Relaxed crystal structures

SrMg8Al4 (I4/mmm), relaxed in r2SCAN:
{"group": "I4/mmm", "cell": {"a": 10.004, "c": 5.697}, "sites": [["Sr", "2a", 0, 0, 0], ["Mg", "8i", 0.3525, 0, 0], ["Mg", "8j", 0.2818, 0.5, 0], ["Al", "8f", 0.25, 0.25, 0.25]]}

PrMg8Zn4 (I4/mmm), relaxed in r2SCAN:
{"group": "I4/mmm", "cell": {"a": 9.743, "c": 5.51}, "sites": [["Pr", "2a", 0, 0, 0], ["Mg", "8i", 0.3473, 0, 0], ["Mg", "8j", 0.2842, 0.5, 0], ["Zn", "8f", 0.25, 0.25, 0.25]]}

SrMg4In8 (I4/mmm), relaxed in r2SCAN:
{"group": "I4/mmm", "cell": {"a": 10.243, "c": 6.253}, "sites": [["Sr", "2a", 0, 0, 0], ["Mg", "8f", 0.25, 0.25, 0.25], ["In", "8i", 0.3465, 0, 0], ["In", "8j", 0.2796, 0.5, 0]]}

SrAg8In4 (I4/mmm), relaxed in r2SCAN:
{"group": "I4/mmm", "cell": {"a": 9.707, "c": 5.761}, "sites": [["Sr", "2a", 0, 0, 0], ["Ag", "8i", 0.3532, 0, 0], ["Ag", "8j", 0.2833, 0.5, 0], ["In", "8f", 0.25, 0.25, 0.25]]}
